Relaxed point defects in ThNiSn (F-43m)

Each is one defect in a periodic cell, named by the atoms that it adds and removes. Nearby atoms may have rearranged, and its site needn't be the most stable one. Unless it was free, the lattice is the bulk crystal's, which may come from another functional.

One Ni vacancy (Ni19Sn20Th20), relaxed in r2SCAN:
59
Lattice="-3.2806 6.5611 9.8417 9.8417 6.5611 3.2806 3.2806 6.5611 -9.8417" pbc="T T T"
Th 3.344 6.627 -9.778
Sn 3.233 6.507 -6.509
Sn 6.613 9.896 -6.514
Ni 1.642 8.226 -4.921
Ni 11.492 11.487 -4.942
Th 3.282 6.551 -3.263
Sn 3.272 9.834 -3.318
Th 6.559 9.845 -3.268
Sn 9.84 9.834 -3.29
Th 9.829 13.119 -3.282
Ni 4.924 8.195 -1.652
Ni 1.662 4.916 -1.63
Ni 1.613 11.482 -1.639
Ni 8.201 11.482 -1.64
Sn 3.328 13.068 -0.052
Sn 3.272 6.52 0.009
Th 6.559 6.555 -0.013
Th 3.285 9.814 -0.018
Sn 6.563 9.834 0.01
Th 9.843 9.845 -0.013
Sn 0.009 9.882 0.009
Th 6.574 13.119 0.002
Sn 9.851 13.129 -0.002
Th 9.829 16.409 0.003
Th 3.217 3.214 0.064
Ni 4.919 4.921 1.613
Ni 1.64 8.201 1.64
Ni 8.201 8.177 1.642
Ni 8.19 14.769 1.637
Ni 4.911 11.487 1.662
Th 0.063 3.214 3.217
Sn 9.79 9.896 3.233
Th 3.217 13.189 3.217
Sn 0.009 6.52 3.271
Th 3.298 6.588 3.285
Sn 6.599 6.569 3.272
Th -0.004 9.814 3.298
Sn 3.271 9.882 3.272
Th 6.544 9.852 3.282
Sn 6.524 13.13 3.289
Th 9.824 13.149 3.276
Th 6.578 16.413 3.279
Ni 1.619 4.916 4.911
Ni -1.643 8.195 4.932
Ni 4.932 8.208 4.924
Ni 1.668 11.482 4.919
Ni 8.203 11.482 4.948
Ni 4.921 14.738 4.919
Th -0.002 6.551 6.544
Sn 3.284 13.126 6.524
Sn 3.271 6.568 6.563
Sn 0.009 9.834 6.599
Th 3.293 9.848 6.559
Sn 6.598 9.838 6.564
Th 6.564 13.116 6.574
Ni 1.638 8.226 8.201
Ni 4.921 11.482 8.201
Sn 3.243 9.838 9.839
Sn 6.558 13.126 9.879
